Relaxed point defects in Li3Ga2N3 (R-3m)

Each is one defect in a periodic cell, named by the atoms that it adds and removes. Nearby atoms may have rearranged, and its site needn't be the most stable one. Unless it was free, the lattice is the bulk crystal's, which may come from another functional.

N in place of one Li atom (Ga18Li26N28, charge +1, atomic moments summing to 0.7 μB), loosely relaxed in r2SCAN:
72
Lattice="-1.6412 -4.7378 8.2135 -3.2824 -3.7902 -8.2135 4.9236 -8.528 0" pbc="T T T"
Ga 1.659 -12.318 -6.218
Ga -0.019 -9.529 -6.217
Ga -1.633 -6.669 -6.17
N 0.023 -11.409 -5.586
N -1.634 -8.566 -5.607
N -3.266 -5.692 -5.584
Li -1.644 -10.443 -4.051
Li 1.649 -10.347 -4.129
Li -0.005 -7.668 -4.055
Li -1.632 -4.806 -4.104
Li 0.332 -13.194 -4.048
Li -3.283 -7.658 -4.015
N 1.636 -12.351 -2.561
N 0.007 -9.496 -2.584
N 3.276 -9.548 -2.554
N -1.646 -6.654 -2.581
N -0.017 -3.825 -2.564
N 1.588 -6.645 -2.534
Ga 1.678 -8.532 -2.119
Ga -1.649 -2.885 -2.063
Ga -0.007 -11.39 -2.045
Ga -1.643 -8.549 -2.031
Ga -3.265 -5.717 -1.977
Ga -0.02 -5.726 -1.991
Li -0.004 -15.185 -0.497
Li -1.659 -12.365 -0.502
Li 1.637 -12.342 -0.457
Li -3.301 -9.468 -0.508
Li 0.02 -9.498 -0.499
Li 3.275 -9.522 -0.488
Li -1.651 -6.676 -0.472
Li 1.645 -6.653 -0.5
Li 0.001 -3.823 -0.472
N -0.008 -11.401 0.03
N -1.645 -8.555 -0.005
N 1.649 -8.564 0.019
N -3.277 -5.709 0.03
N -0.001 -5.724 0.023
N 3.273 -5.722 -0.01
N 1.632 -2.859 0.023
N -0.001 -0.021 -0.007
N -1.639 -2.885 0.069
Li -0.001 -13.349 0.446
Li -1.664 -10.425 0.446
Li -0.014 -7.616 0.442
Li 3.314 -7.609 0.421
Li 1.638 -10.46 0.542
Li -3.287 -7.586 0.486
Li -1.643 -4.829 0.473
Li 1.643 -4.768 0.478
Li 0.026 -1.885 0.461
Ga 1.667 -8.348 1.947
Ga -0.217 -11.56 1.958
Ga -1.653 -8.54 1.998
Ga 0.028 -5.747 2.032
Ga -1.375 -3.053 1.971
Ga 1.639 -14.205 2.074
N 1.595 -10.448 2.544
N -0.049 -13.348 2.586
N -1.642 -10.435 2.617
N -3.273 -7.598 2.601
N 0.003 -7.641 2.615
N -1.59 -4.828 2.61
N 1.676 -10.637 3.744
Li -1.699 -6.525 4.112
Li -0.316 -9.325 4.172
N -0.012 -5.699 5.617
N 3.331 -11.373 5.674
N 1.624 -8.51 5.663
Ga 1.637 -10.458 6.095
Ga -1.678 -4.738 6.132
Ga -0.016 -7.582 6.2

N in place of one Li atom (Ga18Li26N28, charge +3, atomic moments summing to 0.7 μB), loosely relaxed in r2SCAN:
72
Lattice="-1.6412 -4.7378 8.2135 -3.2824 -3.7902 -8.2135 4.9236 -8.528 0" pbc="T T T"
Ga -0.033 -9.48 -6.274
Ga -1.643 -6.678 -6.188
Ga 1.628 -12.309 -6.139
N -0.027 -11.353 -5.68
N -3.262 -5.697 -5.653
N -1.64 -8.56 -5.618
Li -1.54 -4.794 -4.336
Li 1.122 -10.413 -4.189
Li -2.971 -7.994 -4.055
Li -0.355 -7.908 -4.049
N 1.576 -12.281 -3.122
N 3.285 -9.448 -2.815
N -1.643 -6.684 -2.681
N 1.661 -6.645 -2.729
N 0.042 -3.764 -2.681
N -0.042 -9.491 -2.634
Ga -3.288 -5.585 -2.463
Ga -1.731 -2.889 -2.462
Ga 0.076 -11.415 -2.216
Ga 0.001 -5.687 -2.177
Ga 1.587 -8.556 -2.096
Ga -1.649 -8.553 -1.92
Li 0.063 -15.011 -0.623
Li 3.184 -9.605 -0.622
Li -1.702 -6.433 -0.621
Li -0.203 -3.838 -0.62
N 1.643 -13.734 -0.45
Li -1.471 -12.355 -0.508
Li 0.117 -9.606 -0.507
Li 1.646 -6.636 -0.518
N 2.868 -11.611 -0.45
N 1.662 -12.33 -0.277
N 0.418 -11.612 -0.301
Li -3.278 -9.478 -0.343
N -1.599 -14.204 -0.056
N 1.654 -8.569 -0.056
N -3.261 -11.375 0.027
N -1.627 -8.545 0.026
N -0.032 -5.666 -0.048
Li -0.029 -7.578 0.373
Li 3.331 -7.607 0.385
Li 1.626 -4.713 0.373
Li -1.488 -10.512 0.626
Li -3.277 -7.429 0.576
Li -0.128 -1.974 0.577
Li 0.188 -13.229 0.774
Li 1.704 -10.604 0.775
Li -1.791 -4.65 0.754
Ga 1.629 -8.495 1.939
Ga 0.021 -5.695 1.943
Ga -1.602 -8.503 2.024
N -1.651 -10.417 2.605
N -3.26 -7.591 2.559
N 0.028 -7.564 2.594
N -1.58 -4.772 2.747
N -0.039 -13.307 2.759
N 1.659 -10.366 2.758
Ga 1.662 -14.253 3.009
Ga -0.02 -11.358 2.951
Ga 3.327 -11.367 3.013
Li 3.015 -9.028 4.022
Li 1.582 -6.598 4.1
Li 0.108 -9.004 4.161
Li -1.129 -6.698 4.158
Li 1.628 -12.315 4.588
N 3.259 -11.388 5.396
N 1.633 -8.484 5.579
N 0.043 -5.711 5.608
Ga 1.639 -10.363 6.115
Ga -1.582 -4.773 6.169
Ga 0.017 -7.563 6.293
N -1.638 -4.739 8.154

N in place of one Li atom (Ga18Li26N28, charge -1, atomic moments summing to 0.7 μB), loosely relaxed in r2SCAN:
72
Lattice="-1.6412 -4.7378 8.2135 -3.2824 -3.7902 -8.2135 4.9236 -8.528 0" pbc="T T T"
Ga 0.064 -9.5 -6.192
Ga 1.651 -12.334 -6.149
Ga -1.637 -6.672 -6.138
N 0.009 -11.402 -5.663
N -1.612 -8.565 -5.624
N -3.283 -5.726 -5.628
Li 1.992 -10.381 -4.185
Li -0.114 -7.775 -4.062
Li -1.645 -4.761 -4.071
Li -3.316 -7.416 -4.017
N 1.731 -12.353 -2.93
N -0.04 -9.398 -2.698
N 3.279 -9.491 -2.607
N -1.664 -6.611 -2.568
N 1.658 -6.627 -2.582
N 0.001 -3.781 -2.574
Ga 0.062 -11.362 -2.514
Ga 1.63 -8.533 -2.061
Ga 0.004 -5.688 -2.062
Ga -1.662 -8.502 -2.016
Ga -1.721 -2.903 -1.977
Ga -3.29 -5.535 -1.925
N 0.388 -11.743 -0.687
Li -0.03 -9.602 -0.554
Li 0.019 -15.171 -0.469
Li -1.55 -12.267 -0.533
Li -3.273 -9.486 -0.509
Li 3.292 -9.49 -0.498
Li -1.624 -6.656 -0.477
Li 1.655 -6.643 -0.498
Li 0.031 -3.798 -0.484
N -1.598 -14.199 -0.004
N -3.247 -11.374 0.012
N 1.64 -8.586 -0.03
N -1.637 -8.546 0.005
N -3.253 -5.803 0.025
N 0.01 -5.69 -0.009
N -1.565 -2.819 -0.011
N 0.009 -0.016 -0.001
Li -1.766 -4.673 0.309
Li 0.167 -13.187 0.405
N -0.175 -11.208 0.436
Li 1.641 -10.59 0.379
Li -3.267 -7.641 0.507
Li 0.019 -7.637 0.461
Li 3.293 -7.599 0.472
Li 1.698 -4.74 0.478
Li 0.043 -1.892 0.499
Li -1.739 -10.349 0.641
Ga 1.684 -14.231 1.982
Ga 3.291 -11.408 1.972
Ga 1.666 -8.59 2.007
Ga -0.017 -5.676 1.973
Ga -1.609 -8.52 2.079
Ga -0.003 -11.421 2.338
N -3.252 -7.586 2.595
N 0.037 -7.589 2.585
N -1.634 -4.746 2.601
N 0.055 -13.354 2.716
N 1.696 -10.458 2.665
N -1.678 -10.412 2.705
Li 3.401 -9.753 4.042
Li 1.409 -6.487 4.032
Li 1.778 -12.414 4.121
Li 0.107 -9.334 4.157
Li -1.726 -6.663 4.181
N 1.596 -8.523 5.53
N 3.304 -11.347 5.621
N -0.006 -5.682 5.62
Ga 1.66 -10.405 6.171
Ga -0.002 -7.577 6.195
Ga -1.638 -4.734 6.2

N in place of one Li atom (Ga18Li26N28, charge -3, atomic moments summing to 0.8 μB), loosely relaxed in r2SCAN:
72
Lattice="-1.6412 -4.7378 8.2135 -3.2824 -3.7902 -8.2135 4.9236 -8.528 0" pbc="T T T"
N 1.603 -12.351 -7.974
N 0.013 -9.506 -8.001
Ga -1.638 -6.653 -6.268
Ga 1.616 -12.393 -6.122
Ga -0.017 -9.523 -6.095
N -1.658 -8.499 -5.523
N -3.285 -5.788 -5.466
N 0.012 -11.39 -5.384
Li 1.734 -10.833 -4.138
Li -0.413 -7.382 -4.054
Li -2.884 -7.343 -4.072
Li -1.695 -4.736 -4.059
Li 0.137 -12.968 -4.034
Li -1.553 -10.335 -4.025
Ga 1.714 -8.471 -3.135
N 3.269 -9.58 -2.806
N 1.654 -12.375 -2.686
N -0.047 -9.449 -2.726
N 0.026 -3.809 -2.621
N -1.657 -6.631 -2.529
N 1.447 -6.649 -2.531
Ga -0.007 -11.362 -2.079
Ga -1.661 -8.561 -1.981
Ga -1.649 -2.854 -2.025
Ga -3.259 -5.674 -1.902
Ga -0.04 -5.679 -1.925
Li 0.23 -9.4 -0.674
Li 3.285 -9.267 -0.721
Li -1.599 -12.517 -0.628
Li -3.504 -9.429 -0.565
Li 1.787 -6.739 -0.599
Li -0.108 -15.262 -0.501
Li 1.629 -12.309 -0.478
Li -0.006 -3.762 -0.476
Li -1.661 -6.615 -0.349
N 0.012 -11.392 -0.204
N -1.655 -2.861 -0.15
N -1.65 -8.542 0.003
N -0.022 -5.656 0.083
N 1.655 -14.188 0.164
N 1.676 -8.476 0.151
Li -1.51 -10.509 0.421
Li 1.697 -10.438 0.429
Li 0.042 -7.584 0.469
Li 1.667 -4.805 0.495
Li -0.014 -13.199 0.602
Li -3.348 -7.598 0.558
Li 3.307 -7.601 0.615
Li -1.637 -4.61 0.631
Li -0.224 -1.919 0.6
Ga -1.626 -8.618 1.98
Ga 1.653 -8.405 2.036
Ga 0.031 -5.723 2.104
Ga 1.645 -14.265 2.184
N 1.629 -10.26 2.282
N -1.625 -10.494 2.649
Ga 0.164 -11.428 2.675
Ga 3.133 -11.424 2.684
N -3.241 -7.676 2.698
N -0.06 -7.607 2.661
N -0.052 -13.396 2.813
N -1.571 -4.882 2.773
N 1.693 -11.692 3.988
Li -1.717 -7.039 4.052
Li -0.129 -9.131 4.155
Ga -1.753 -4.659 5.113
Ga 1.635 -10.598 5.536
N 1.597 -8.592 5.506
N 0.003 -5.695 5.559
N 3.448 -11.394 5.795
Ga 0.014 -7.568 6.182
N 0.005 -7.597 8.197

N in place of one Ga atom (Ga17Li27N28, charge +2), loosely relaxed in r2SCAN:
72
Lattice="-1.6412 -4.7378 8.2135 -3.2824 -3.7902 -8.2135 4.9236 -8.528 0" pbc="T T T"
N 1.635 -12.207 -7.566
N 1.647 -11.725 -6.358
Ga 0.065 -9.391 -6.199
Ga -1.645 -6.689 -6.171
N 0.473 -11.374 -5.697
N -1.599 -8.636 -5.58
N -3.255 -5.981 -5.416
Li 0.388 -13.305 -4.26
Li -1.985 -4.745 -4.276
Li 0.043 -7.565 -4.088
Li -2.802 -7.454 -4.122
Li 1.678 -10.516 -4.046
Li -1.744 -10.256 -3.99
N 1.65 -12.345 -2.598
N -0.015 -9.482 -2.571
N 3.257 -9.496 -2.588
N -1.641 -6.657 -2.561
N 1.622 -6.634 -2.592
N 0.02 -3.77 -2.608
Ga -0.009 -11.397 -2.058
Ga -0.022 -5.655 -2.054
Ga -1.656 -8.54 -2.007
Ga 1.641 -8.544 -2.038
Ga -3.288 -5.717 -2.042
Ga -1.617 -2.857 -2.017
Li -0.017 -15.286 -0.565
Li -1.655 -12.341 -0.481
Li 1.661 -12.325 -0.496
Li 0.01 -9.492 -0.486
Li -3.503 -9.381 -0.532
Li 3.441 -9.404 -0.515
Li -1.636 -6.626 -0.49
Li 1.63 -6.627 -0.511
Li -0.006 -3.745 -0.424
N -0.002 -11.376 -0.036
N -1.682 -8.534 0.007
N 1.658 -8.537 0.032
N -3.289 -5.709 0.044
N -0.012 -5.68 0.034
N 3.296 -5.718 0.01
N 1.596 -2.806 0.027
N -1.605 -2.826 0.053
Li 0.013 -13.289 0.403
Li 1.718 -10.455 0.45
Li -1.706 -10.436 0.377
Li -0.002 -7.576 0.48
Li 1.632 -4.764 0.488
Li -1.638 -4.74 0.477
Li 3.195 -7.558 0.578
Li -3.215 -7.54 0.566
Li -0.033 -1.842 0.832
Ga -0.028 -11.342 1.916
Ga -1.625 -8.666 1.946
Ga 1.577 -8.66 1.994
Ga 1.585 -14.127 2.072
Ga 0.003 -5.724 2.052
Ga 3.31 -11.46 2.178
N -3.719 -7.611 2.512
N -0.007 -13.17 2.612
N -1.653 -10.461 2.586
N 1.627 -10.476 2.614
N -0.023 -7.654 2.597
N -1.677 -4.887 2.816
Li 1.142 -12.028 4.026
Li 0.007 -9.477 4.137
Li -1.264 -7.062 4.12
Ga -1.684 -4.748 5.171
N 3.27 -11.398 5.635
N 1.617 -8.519 5.638
N -0.012 -5.705 5.574
Ga 1.653 -10.42 6.143
Ga -0.001 -7.588 6.255

N in place of one Ga atom (Ga17Li27N28, charge -2, atomic moments summing to 1.5 μB), loosely relaxed in r2SCAN:
72
Lattice="-1.6412 -4.7378 8.2135 -3.2824 -3.7902 -8.2135 4.9236 -8.528 0" pbc="T T T"
Ga -1.495 -6.699 -6.26
Ga 0.033 -9.501 -6.114
N -3.268 -6.015 -5.677
N -1.623 -8.517 -5.638
N -0.158 -11.289 -5.495
N -3.26 -5.097 -4.782
Li 1.654 -11.599 -4.711
Li -1.583 -10.376 -4.172
Li -1.3 -4.515 -4.178
Li 0.074 -7.643 -4.088
N 3.295 -9.413 -2.654
N -0.047 -9.384 -2.574
N -1.651 -6.589 -2.58
N 1.635 -6.604 -2.603
N -0.01 -3.765 -2.574
N 1.631 -12.201 -2.499
Ga -0.005 -11.275 -2.074
Ga 1.646 -8.532 -2.085
Ga -3.299 -5.604 -2.145
Ga -1.656 -2.752 -2.071
Ga -1.672 -8.473 -2.035
Ga -0.008 -5.675 -1.996
Li -3.302 -9.427 -0.551
Li 0.038 -15.15 -0.544
Li -1.624 -12.29 -0.515
Li 1.619 -12.287 -0.494
Li -0.014 -9.418 -0.509
Li 3.31 -9.397 -0.539
Li 1.73 -6.666 -0.461
Li -1.765 -6.635 -0.461
Li -0.003 -3.702 -0.467
N -1.61 -14.199 0.003
N 1.613 -14.177 0.019
N -3.266 -11.337 -0.018
N -0.013 -11.313 -0.012
N 3.282 -11.321 0.014
N -1.664 -8.498 -0.012
N 1.65 -8.513 -0.036
N 0.002 -5.659 -0.003
Li 1.64 -10.361 0.444
Li -0.003 -7.545 0.431
Li -0.003 -13.244 0.503
Li -1.639 -10.354 0.451
Li 1.665 -4.758 0.455
Li -1.655 -4.743 0.456
Li 0.005 -1.687 0.605
Li -3.506 -7.688 0.724
Li 3.546 -7.664 0.714
Ga 3.146 -11.436 1.972
Ga 0.001 -11.315 2.001
Ga -1.63 -8.429 1.993
Ga 1.658 -8.437 1.97
Ga 0.002 -5.676 2.021
Ga 1.611 -14.234 2.064
N 0.018 -7.561 2.545
N -0.002 -13.176 2.585
N -1.633 -10.363 2.583
N 1.636 -10.358 2.581
N -1.647 -4.733 2.593
N -3.093 -7.482 2.726
Li 2.97 -9.295 4.043
Li -0.016 -3.901 4.048
Li 1.566 -12.405 4.107
Li 0.037 -9.443 4.059
Li -1.791 -6.534 4.055
N 3.276 -11.303 5.536
N 0.03 -5.661 5.516
N 1.633 -8.507 5.615
Ga -0.002 -7.533 6.122
Ga -1.627 -4.686 6.135
Ga 1.654 -10.418 6.189
N -1.621 -4.723 8.008

N in place of one Ga atom (Ga17Li27N28, charge -4), relaxed in r2SCAN:
72
Lattice="-1.6412 -4.7378 8.2135 -3.2824 -3.7902 -8.2135 4.9236 -8.528 0" pbc="T T T"
Li 1.375 -12.008 -6.517
Ga 0.014 -9.603 -6.326
Ga -1.431 -6.757 -6.248
N -1.552 -8.617 -5.699
N 1.134 -13.554 -5.472
N -0.169 -11.25 -5.461
N -3.027 -6.37 -5.446
Li 1.606 -11.647 -4.493
Li -1.565 -10.32 -4.251
Li -1.992 -5.119 -4.34
Li 0.152 -7.984 -4.224
N 3.304 -9.385 -2.657
N -0.03 -9.354 -2.6
N 1.611 -6.57 -2.603
N -1.682 -6.518 -2.553
N -0.003 -3.678 -2.565
N 1.662 -12.233 -2.537
Ga 0.015 -11.267 -2.12
Ga 1.669 -8.493 -2.056
Ga -1.66 -8.418 -2.042
Ga -3.376 -5.628 -2.031
Ga -0.016 -5.591 -2.034
Ga -1.643 -2.704 -1.991
Li -1.621 -12.227 -0.573
Li 1.638 -12.237 -0.508
Li -3.276 -9.444 -0.538
Li -0.031 -9.401 -0.543
Li -1.694 -6.534 -0.483
Li -0.154 -15.204 -0.415
Li 1.755 -6.656 -0.426
Li 0.003 -3.623 -0.433
Li 3.328 -9.226 -0.278
N -4.822 -8.499 -0.16
N -1.644 -14.08 -0.086
N -3.22 -11.31 -0.062
N -0.003 -11.291 -0.075
N 1.563 -8.498 -0.054
N 1.594 -14.144 -0.019
N 3.279 -11.258 0.039
N -1.653 -8.449 -0.04
N -0.021 -5.596 -0.006
Li -0.016 -13.192 0.434
Li 1.638 -4.709 0.408
Li -1.619 -10.321 0.451
Li 1.626 -10.348 0.467
Li -3.333 -7.562 0.517
Li -0.035 -7.503 0.461
Li -1.68 -4.629 0.536
Li 0.077 -1.699 0.803
Ga 1.689 -8.391 1.924
Ga -0.002 -11.321 1.976
Ga -1.689 -8.43 2.033
Ga -0.036 -5.603 2.046
Ga 1.571 -14.193 2.056
Ga 3.265 -11.225 2.114
N -0.061 -13.2 2.491
N -1.59 -10.347 2.524
N -0.023 -7.516 2.521
N 1.52 -10.321 2.567
N -3.248 -7.493 2.59
N -1.735 -4.678 2.593
Li 2.928 -9.341 3.944
Li -0.01 -9.535 3.959
Li 1.788 -12.409 4.092
Li -1.896 -6.654 4.058
Li -0.009 -3.903 4.126
N 3.236 -11.322 5.546
N 0.045 -5.618 5.519
N 1.657 -8.477 5.564
Ga 1.63 -10.382 6.149
Ga 0.023 -7.508 6.107
Ga -1.622 -4.694 6.189

N in place of one Ga atom (Ga17Li27N28, charge +1, atomic moments summing to 0.8 μB), loosely relaxed in r2SCAN:
72
Lattice="-1.6412 -4.7378 8.2135 -3.2824 -3.7902 -8.2135 4.9236 -8.528 0" pbc="T T T"
N 1.63 -12.213 -7.664
N 1.634 -11.827 -6.361
Ga 0.071 -9.438 -6.196
Ga -1.643 -6.697 -6.167
N 0.41 -11.374 -5.703
N -1.593 -8.641 -5.581
N -3.254 -6.005 -5.401
Li 0.41 -13.252 -4.296
Li -2.016 -4.684 -4.316
Li 1.679 -10.56 -4.076
Li 0.053 -7.581 -4.099
Li -2.793 -7.452 -4.11
Li -1.727 -10.236 -3.986
N 1.647 -12.335 -2.605
N -0.018 -9.479 -2.567
N 3.255 -9.501 -2.593
N -1.644 -6.662 -2.554
N 1.621 -6.634 -2.598
N 0.024 -3.769 -2.598
Ga -0.014 -11.393 -2.057
Ga -0.025 -5.658 -2.056
Ga -1.663 -8.541 -1.986
Ga 1.645 -8.545 -2.027
Ga -3.292 -5.711 -2.034
Ga -1.617 -2.857 -2.008
Li -0.021 -15.305 -0.571
Li -1.652 -12.335 -0.479
Li 1.656 -12.318 -0.49
Li 0.009 -9.486 -0.476
Li -3.527 -9.381 -0.52
Li 3.466 -9.398 -0.512
Li -1.637 -6.629 -0.477
Li 1.627 -6.63 -0.507
Li -0.006 -3.741 -0.407
N -0.001 -11.37 -0.039
N -1.688 -8.53 0.014
N 1.664 -8.531 0.029
N -3.285 -5.697 0.026
N -0.013 -5.684 0.04
N 1.603 -2.812 0.03
N -1.61 -2.831 0.056
Li 0.014 -13.294 0.412
Li -1.707 -10.426 0.393
Li 1.723 -10.439 0.463
Li -0.001 -7.594 0.516
Li 3.23 -7.548 0.547
Li 1.639 -4.769 0.495
Li -1.647 -4.745 0.486
Li -3.258 -7.535 0.55
Li -0.039 -1.802 0.861
Ga -0.025 -11.338 1.916
Ga -1.694 -8.639 1.971
Ga 1.66 -8.626 2.02
Ga 1.578 -14.182 2.083
Ga 0.004 -5.728 2.064
Ga 3.306 -11.471 2.19
N -3.672 -7.621 2.52
N -0.004 -13.175 2.598
N -1.653 -10.461 2.576
N 1.632 -10.473 2.608
N -0.017 -7.659 2.602
N -1.681 -4.892 2.817
Li 1.143 -12.033 4.02
Li 0.033 -9.452 4.105
Li -1.265 -7.059 4.121
Ga -1.688 -4.743 5.174
N 3.27 -11.393 5.62
N 1.611 -8.514 5.635
N -0.015 -5.701 5.57
Ga 1.655 -10.416 6.15
Ga 0.001 -7.582 6.262
N 1.65 -10.44 8.2

N in place of one Ga atom (Ga17Li27N28, charge -1, atomic moments summing to 0.7 μB), loosely relaxed in r2SCAN:
72
Lattice="-1.6412 -4.7378 8.2135 -3.2824 -3.7902 -8.2135 4.9236 -8.528 0" pbc="T T T"
Ga -1.429 -6.726 -6.277
Ga 0.025 -9.502 -6.127
N -3.263 -5.901 -5.676
N -1.646 -8.509 -5.629
N -0.153 -11.291 -5.486
N -3.219 -4.929 -4.976
Li 1.645 -11.432 -4.591
Li -1.575 -10.381 -4.162
Li -1.264 -4.496 -4.16
Li 0.102 -7.667 -4.079
N 3.289 -9.431 -2.653
N -0.043 -9.398 -2.576
N -1.655 -6.588 -2.591
N 1.637 -6.616 -2.603
N -0.012 -3.758 -2.571
N 1.628 -12.245 -2.519
Ga -0.001 -11.287 -2.065
Ga 1.646 -8.541 -2.077
Ga -3.296 -5.633 -2.066
Ga -1.664 -2.767 -2.08
Ga -1.662 -8.475 -2.033
Ga -0.004 -5.676 -2.006
Li -3.296 -9.422 -0.556
Li 0.018 -15.162 -0.524
Li -1.629 -12.295 -0.513
Li 1.618 -12.286 -0.489
Li -0.013 -9.42 -0.512
Li 3.299 -9.399 -0.541
Li 1.731 -6.671 -0.466
Li -0.005 -3.723 -0.481
Li -1.749 -6.642 -0.449
N -1.614 -14.202 0.011
N 1.614 -14.182 0.028
N -3.275 -11.338 -0.004
N -0.012 -11.318 -0.014
N 3.281 -11.327 0.022
N -1.663 -8.498 -0.015
N 1.651 -8.512 -0.031
N 0 -5.666 -0.011
Li 1.63 -10.351 0.435
Li -1.634 -10.348 0.435
Li 0.002 -7.551 0.423
Li 1.655 -4.767 0.438
Li -1.647 -4.748 0.449
Li -0.007 -13.244 0.5
Li 0.004 -1.727 0.522
Li -3.504 -7.687 0.716
Li 3.536 -7.679 0.715
Ga 3.081 -11.445 1.956
Ga -0.005 -11.315 1.997
Ga -1.631 -8.432 1.981
Ga 1.651 -8.436 1.97
Ga 0 -5.685 2.001
Ga 1.61 -14.227 2.07
N 0.01 -7.559 2.549
N -0.003 -13.179 2.584
N -1.628 -10.355 2.588
N 1.62 -10.354 2.587
N -1.625 -4.711 2.601
N -3.106 -7.484 2.727
Li 1.532 -12.396 4.133
Li 0.041 -9.459 4.069
Li 2.95 -9.252 4.057
Li -1.763 -6.554 4.06
Li 0.003 -4.051 4.119
N 3.286 -11.295 5.531
N 0.026 -5.664 5.524
N 1.636 -8.506 5.623
Ga 0.001 -7.54 6.109
Ga -1.64 -4.687 6.137
Ga 1.653 -10.418 6.188
N -1.625 -4.736 8.015

N in place of one Ga atom (Ga17Li27N28, charge -3, atomic moments summing to 0.8 μB), loosely relaxed in r2SCAN:
72
Lattice="-1.6412 -4.7378 8.2135 -3.2824 -3.7902 -8.2135 4.9236 -8.528 0" pbc="T T T"
N -1.661 -6.567 -8.171
Li 1.488 -12.127 -6.394
Ga 0.032 -9.629 -6.347
Ga -1.446 -6.697 -6.097
N -1.519 -8.596 -5.686
N -0.102 -11.299 -5.468
N -2.858 -6.152 -4.972
Li 0.046 -13.031 -4.322
Li 1.702 -10.859 -4.333
Li -1.547 -10.353 -4.24
Li 0.093 -7.995 -4.205
Li -1.541 -4.725 -4.206
N 3.241 -9.42 -2.694
N 1.611 -12.265 -2.635
N -0.054 -9.403 -2.618
N 1.655 -6.607 -2.617
N -0.041 -3.724 -2.574
N -1.608 -6.552 -2.494
Ga -0.039 -11.312 -2.109
Ga -1.692 -8.441 -2.073
Ga -3.321 -5.678 -2.119
Ga 1.625 -8.513 -2.035
Ga 0.039 -5.648 -2.014
Ga -1.686 -2.735 -2.02
Li 1.6 -12.289 -0.557
Li -1.682 -12.229 -0.542
Li -3.297 -9.435 -0.527
Li -0.085 -9.421 -0.549
Li -1.685 -6.568 -0.49
Li -0.021 -3.685 -0.468
Li -0.142 -15.203 -0.423
Li 1.785 -6.665 -0.41
Li 3.272 -9.206 -0.281
N -1.641 -14.08 -0.082
N -0.043 -11.318 -0.083
N 1.527 -8.509 -0.056
N 1.604 -14.165 -0.03
N 3.219 -11.29 -0.029
N -1.674 -8.468 -0.034
N 0.009 -5.613 0.002
Li -0.014 -13.21 0.423
Li 1.559 -10.354 0.395
Li -0.032 -7.512 0.444
Li -1.67 -10.338 0.48
Li -3.356 -7.578 0.509
Li -1.657 -4.676 0.474
Li 1.65 -4.682 0.462
Li -0.004 -1.755 0.56
Ga 1.7 -8.398 1.924
Ga 1.628 -14.199 2.008
Ga -0.031 -11.337 1.962
Ga 3.058 -11.316 2.006
Ga -1.655 -8.418 2.001
Ga 0.026 -5.611 2.029
N -0.024 -13.229 2.521
N -1.555 -10.322 2.545
N 1.494 -10.324 2.521
N 0.005 -7.509 2.53
N -0.448 -1.631 2.451
N -3.224 -7.496 2.626
N -1.661 -4.662 2.556
Li 0.091 -9.481 3.941
Li 1.501 -12.39 4.121
Li -1.8 -6.639 4.054
Li -0.397 -3.898 4.132
N 3.244 -11.343 5.536
N -0.015 -5.636 5.533
N 1.591 -8.475 5.585
Ga 1.653 -10.38 6.139
Ga -0.033 -7.514 6.113
Ga -1.688 -4.713 6.2
N -1.591 -4.715 8.061

Li in place of one N atom (Ga18Li28N26, charge +2), relaxed in r2SCAN:
72
Lattice="-1.6412 -4.7378 8.2135 -3.2824 -3.7902 -8.2135 4.9236 -8.528 0" pbc="T T T"
N 0.001 -9.482 -8.166
Ga 1.657 -12.327 -6.348
Ga 0 -9.497 -6.15
Ga -1.647 -6.633 -6.183
N 0.064 -11.408 -5.577
N -1.636 -8.527 -5.593
N -3.277 -5.644 -5.608
Li 1.596 -12.296 -4.102
Li 1.648 -9.832 -4.05
Li -3.236 -7.616 -4.125
Li -0.015 -7.582 -4.092
Li -1.141 -5.032 -4.069
N 0.022 -9.462 -2.584
N 3.252 -9.463 -2.591
N -1.619 -6.618 -2.601
N 1.64 -6.634 -2.559
N -0.001 -3.819 -2.6
Ga -0.058 -11.339 -1.984
Ga -1.641 -8.526 -2.02
Ga -3.284 -5.744 -2.005
Ga -1.587 -2.812 -2.004
Ga 1.64 -8.494 -1.939
Ga 0.029 -5.703 -1.947
Li -0.009 -15.16 -0.485
Li 1.639 -12.318 -0.476
Li -3.277 -9.48 -0.503
Li 3.276 -9.469 -0.484
Li -1.623 -6.631 -0.464
Li 0.008 -3.809 -0.464
Li -1.652 -12.328 -0.448
Li 0.001 -9.463 -0.448
Li 1.632 -6.629 -0.397
N -0.001 -11.371 -0.003
N -1.64 -8.526 0.002
N 1.646 -8.526 0.047
N -3.282 -5.685 -0.02
N 0.002 -5.687 0.034
N -1.64 -2.844 -0.022
N 1.64 -2.846 0.002
Li -3.266 -7.574 0.437
Li 0.003 -1.914 0.437
Li 0.003 -13.272 0.509
Li -1.645 -10.422 0.497
Li 1.649 -10.423 0.508
Li -0.001 -7.585 0.526
Li 3.28 -7.579 0.478
Li -1.64 -4.738 0.497
Li 1.646 -4.736 0.526
Ga -1.647 -8.522 2.03
Ga 1.651 -14.227 2.054
Ga 0.004 -11.372 2.057
Ga 3.301 -11.37 2.056
Ga 1.659 -8.517 2.063
Ga 0.004 -5.688 2.056
N 0.012 -13.262 2.608
N -1.631 -10.428 2.601
N 1.644 -10.435 2.606
N -3.317 -7.603 2.607
N 0.001 -7.586 2.621
N -1.64 -4.737 2.594
Li 1.626 -12.307 4.119
Li -0.015 -9.455 4.122
Li -1.582 -6.658 4.088
Li 1.587 -6.598 4.118
Li 2.761 -9.768 4.167
N 3.255 -11.352 5.622
N 1.639 -8.557 5.632
N 0.008 -5.691 5.606
Ga -1.642 -4.738 6.137
Ga -0.001 -7.584 6.194
Ga 1.609 -10.442 6.276
N -1.638 -4.74 8.148
